Relaxed surfaces of BaK3C4N5O3 (P1)

Miller indices refer to the conventional cell with roughly a = 6.1 Å, b = 6.0 Å, c = 7.0 Å, alpha = 90.0°, beta = 90.0°, gamma = 90.0°. A slab's termination, or an adsorbate's site, needn't be the most stable one. Unless it was free, the lattice is the bulk crystal's, which may come from another functional.

A (10-1) slab (3 Ba, 12 C, 9 K, 15 N and 9 O atoms), relaxed in r2SCAN with the first 18 atoms held:
48
Lattice="6.0082 0 0 -0.1434 9.4069 0 0 0 29.6229" pbc="T T F"
K 2.947 4.674 12.461
K -0.047 9.397 12.531
O 5.14 6.582 12.985
N 2.126 1.977 13.096
C 3.051 1.434 13.709
C -0.049 5.988 13.661
N 3.978 0.902 14.327
N 0.744 5.397 14.318
Ba 0.076 2.584 14.753
K 2.879 7.507 14.881
O 3.884 4.499 15.369
N 0.733 9.346 15.35
C 3 3.957 16.004
C -0.073 8.764 15.996
N 2.144 3.419 16.626
O 5.11 8.173 16.664
K 3.035 0.641 17.092
K 0.041 5.363 17.162
K 5.832 3.91 7.889
N 1.808 5.696 8.315
O 5.058 1.474 8.645
C 2.88 5.456 8.862
C 5.902 0.801 9.194
N 3.957 5.205 9.43
N 0.727 0.153 9.744
Ba 0.081 6.724 9.996
K 2.917 1.912 10.361
N 0.797 3.984 10.743
O 3.842 8.592 10.955
C -0.025 3.438 11.397
C 2.932 8.012 11.501
N 2.039 7.441 12.044
O 5.142 2.879 12.081
O 5.195 2.616 17.69
N 2.045 7.276 17.83
C 0.037 1.97 18.278
C 3.011 6.793 18.428
N 0.868 1.336 18.836
N 3.977 6.316 19.035
K 2.949 3.458 19.33
Ba 0.057 8.061 19.429
O 3.895 0.448 19.886
N 0.775 5.209 20.463
C 2.943 9.262 20.573
C 5.807 4.664 20.878
N 2.162 8.666 21.242
O 4.81 4.129 21.303
K 3.01 6.137 21.622

A (10-1) slab (3 Ba, 12 C, 9 K, 15 N and 9 O atoms), relaxed in r2SCAN with the first 22 atoms held:
48
Lattice="6.0082 0 0 -0.1434 9.4069 0 0 0 30.9889" pbc="T T F"
N 0.789 3.973 12.512
O 3.797 8.533 12.531
C -0.017 3.391 13.158
C 2.913 7.991 13.166
O 5.166 2.8 13.827
N 2.056 7.453 13.788
K 2.947 4.674 14.254
K -0.047 9.397 14.324
O 5.14 6.582 14.778
N 2.126 1.977 14.889
C 3.051 1.434 15.502
C -0.049 5.988 15.454
N 3.978 0.902 16.12
N 0.744 5.397 16.111
Ba 0.076 2.584 16.546
K 2.879 7.507 16.674
N 0.733 9.346 17.143
O 3.884 4.499 17.162
C 3 3.957 17.798
C -0.073 8.764 17.789
N 2.144 3.419 18.42
O 5.11 8.173 18.458
O 3.98 3.186 7.981
C 3.098 2.614 8.569
N 2.232 2.041 9.161
K 0.099 3.768 9.479
K 2.698 8.802 9.632
N 1.96 6.157 10.237
O 5.081 1.255 10.476
C 2.929 5.616 10.776
C 5.968 0.616 10.987
N 3.896 5.088 11.34
N 0.677 9.378 11.501
K 2.934 2.234 11.903
Ba 0.004 6.608 11.906
K 3.014 0.668 18.787
K 0.008 5.34 18.888
O 5.249 2.499 19.511
N 2.008 7.298 19.496
C 0.034 1.821 20.141
C 3.016 6.866 20.066
N 4.014 6.433 20.638
N 0.802 1.142 20.741
K 2.946 3.914 21.212
Ba 0.144 7.804 21.244
N 0.708 5.246 22.027
C 5.894 4.476 22.428
O 5.069 3.695 22.819

A (001) slab (2 Ba, 8 C, 6 K, 10 N and 6 O atoms), relaxed in r2SCAN with the first 10 atoms held:
32
Lattice="6.0082 0 0 0.0874 6.1415 0 0 0 29.9917" pbc="T T F"
K 2.991 3.034 13.051
K 0.065 0.021 13.169
C 3.025 0.071 14.99
N 2.168 0.894 14.987
O 5.252 2.212 14.993
C 0.063 3.112 14.998
N 0.856 3.996 15.012
O 3.996 5.378 14.998
Ba 0.1 0.029 16.847
K 3.059 3.07 16.776
O 5.266 2.115 8.044
C 6.034 3.059 8.042
N 0.777 3.977 8.074
K 3.044 3.074 9.649
Ba 0.062 0.002 9.7
N 3.945 0.767 11.085
N 2.181 5.281 11.198
C 3.106 6.095 11.152
N 0.871 2.185 11.251
C 0.062 3.052 11.263
O 5.241 3.94 11.263
N 3.986 0.798 18.247
O 5.269 3.941 18.252
N 2.23 5.299 18.323
C 3.153 6.12 18.296
N 0.906 2.205 18.446
C 0.094 3.064 18.354
K 3.14 2.999 20.122
K 0.248 0.121 20.426
O 4.175 5.087 21.511
N 2.566 0.805 21.639
C 3.401 6.027 21.584

A (-112) slab (4 Ba, 16 C, 12 K, 20 N and 12 O atoms), relaxed in r2SCAN with the first 32 atoms held:
64
Lattice="8.653 0 0 0.2536 11.0825 0 0 0 25.5665" pbc="T T F"
O 6.73 10.355 10.629
N 6.583 4.875 10.661
K 4.26 1.069 11.311
N 1.12 9.413 11.314
K 0.061 1.11 11.432
C 2.253 3.954 11.442
N 3.439 4.009 11.414
C 6.602 3.965 11.423
N 3.585 9.289 11.42
C 2.353 9.356 11.37
C 6.678 9.418 11.402
O 1.037 3.911 11.472
Ba 4.512 6.725 11.54
K 8.754 6.712 11.459
N 6.629 8.499 12.149
O 6.632 3.036 12.208
N 2.162 1.599 13.39
O 2.309 7.079 13.359
N 5.352 6.137 14.043
K 8.746 8.875 14.041
N 7.671 0.733 14.144
N 7.817 6.012 14.149
C 2.257 6.142 14.131
C 6.586 6.079 14.099
O 5.27 0.635 14.202
C 2.182 0.688 14.152
C 6.486 0.678 14.171
K 4.334 3.436 14.189
K 4.547 8.916 14.161
Ba 0.092 3.449 14.27
N 2.208 5.222 14.878
O 2.465 10.842 14.937
N 2.425 8.321 8.028
O 2.178 2.877 8.219
K 8.548 4.134 8.697
K 4.44 4.182 8.7
C 2.435 7.356 8.714
N 7.817 7.416 8.731
K 4.507 10.08 8.737
N 7.807 1.473 8.817
C 6.566 1.578 8.822
N 5.343 1.671 8.846
C 2.18 1.795 8.757
C 6.638 7.284 8.8
Ba 0.36 10.032 8.794
O 5.431 7.157 8.878
N 2.182 0.742 9.31
O 2.457 6.363 9.428
N 6.626 9.477 16.294
O 6.635 3.749 16.355
N 3.448 2.694 16.748
N 0.983 2.806 16.686
C 2.212 2.754 16.725
K 4.494 5.604 16.67
O 1.113 8.348 16.687
K 8.61 0.194 16.807
K 8.727 5.711 16.841
C 6.615 8.408 16.825
Ba 4.325 0.262 16.921
C 2.3 8.527 16.866
C 6.566 2.718 17
N 3.463 8.711 17.038
O 6.607 7.327 17.36
N 6.495 1.703 17.607

A (100) slab (2 Ba, 8 C, 6 K, 10 N and 6 O atoms), relaxed in r2SCAN with the first 16 atoms held:
32
Lattice="6.0082 0 0 -0.056 7.0936 0 0 0 26.7759" pbc="T T F"
N 0.845 0.031 10.938
O 5.196 3.486 10.951
C 0.039 0.011 11.807
K 3.003 1.699 11.799
K 2.935 5.425 11.783
C 0.007 3.478 11.851
O 5.222 0 12.699
N 0.8 3.459 12.734
N 2.182 0.071 14.041
O 3.94 3.465 14.117
C 3.107 0.06 14.86
Ba 0.132 1.612 14.9
K 0.097 5.29 14.911
C 3.056 3.469 14.952
N 4.034 0.06 15.676
N 2.2 3.468 15.774
N 1.958 0.067 8.006
O 4.066 3.516 8.113
C 2.972 0.051 8.693
Ba 0.03 1.605 8.758
C 3.063 3.498 8.788
K 0.03 5.303 8.866
N 3.992 0.044 9.407
N 2.085 3.474 9.468
O 5.28 3.439 17.132
N 0.894 0.113 17.257
K 3.01 5.39 17.717
K 3.076 1.773 17.929
C 5.966 0.035 17.994
C 0.191 3.526 17.952
N 1.082 3.607 18.721
O 4.957 7.055 18.726

A (1-12) slab (4 Ba, 16 C, 12 K, 20 N and 12 O atoms), relaxed in r2SCAN with the first 32 atoms held:
64
Lattice="8.653 0 0 -0.1224 11.1037 0 0 0 25.5873" pbc="T T F"
N 6.329 1.731 10.624
O 6.288 7.263 10.69
N 3.185 2.63 11.338
C 6.349 2.646 11.381
O 0.784 2.704 11.424
C 2 2.667 11.388
K 4.08 5.462 11.397
Ba 8.491 5.539 11.369
N 0.678 8.108 11.492
C 1.911 8.173 11.538
C 6.236 8.193 11.471
K 8.304 10.887 11.524
K 4.106 10.998 11.462
N 3.143 8.235 11.595
O 6.379 3.587 12.151
N 6.187 9.095 12.239
N 1.908 5.012 13.348
O 1.868 10.544 13.415
C 1.928 5.927 14.105
C 6.232 5.948 14.112
N 7.417 5.911 14.063
O 5.016 5.985 14.148
K 8.313 8.743 14.121
Ba 4.071 8.82 14.093
N 5.033 0.285 14.216
C 1.938 0.37 14.195
K 4.006 3.064 14.248
K 8.46 3.175 14.186
C 6.266 0.35 14.262
N 7.498 0.412 14.319
O 1.958 6.868 14.875
N 1.889 1.272 14.963
O 6.235 0.814 7.584
O 2.012 3.778 8.065
N 1.971 9.475 8.104
C 6.203 10.793 8.064
N 6.289 9.713 8.543
K 8.423 2.339 8.598
C 1.974 10.554 8.584
Ba 4.298 2.427 8.699
C 1.955 4.798 8.729
K 8.448 7.785 8.667
N 5.053 4.841 8.837
C 6.29 4.869 8.885
K 4.062 7.682 8.878
N 7.516 4.886 8.951
O 2.104 0.575 9.09
N 1.908 5.772 9.403
N 6.129 8.313 16.111
O 6.193 2.671 16.538
N 3.031 3.759 16.718
N 2.993 9.275 16.723
K 4.078 1.003 16.84
Ba 8.362 1.008 16.781
N 0.58 3.463 16.822
C 1.816 3.618 16.778
K 8.37 6.101 16.829
C 1.809 9.337 16.772
C 6.141 9.304 16.77
O 0.593 9.409 16.813
K 4.048 6.252 16.994
C 6.187 3.762 17.104
O 6.159 10.32 17.433
N 6.185 4.813 17.64
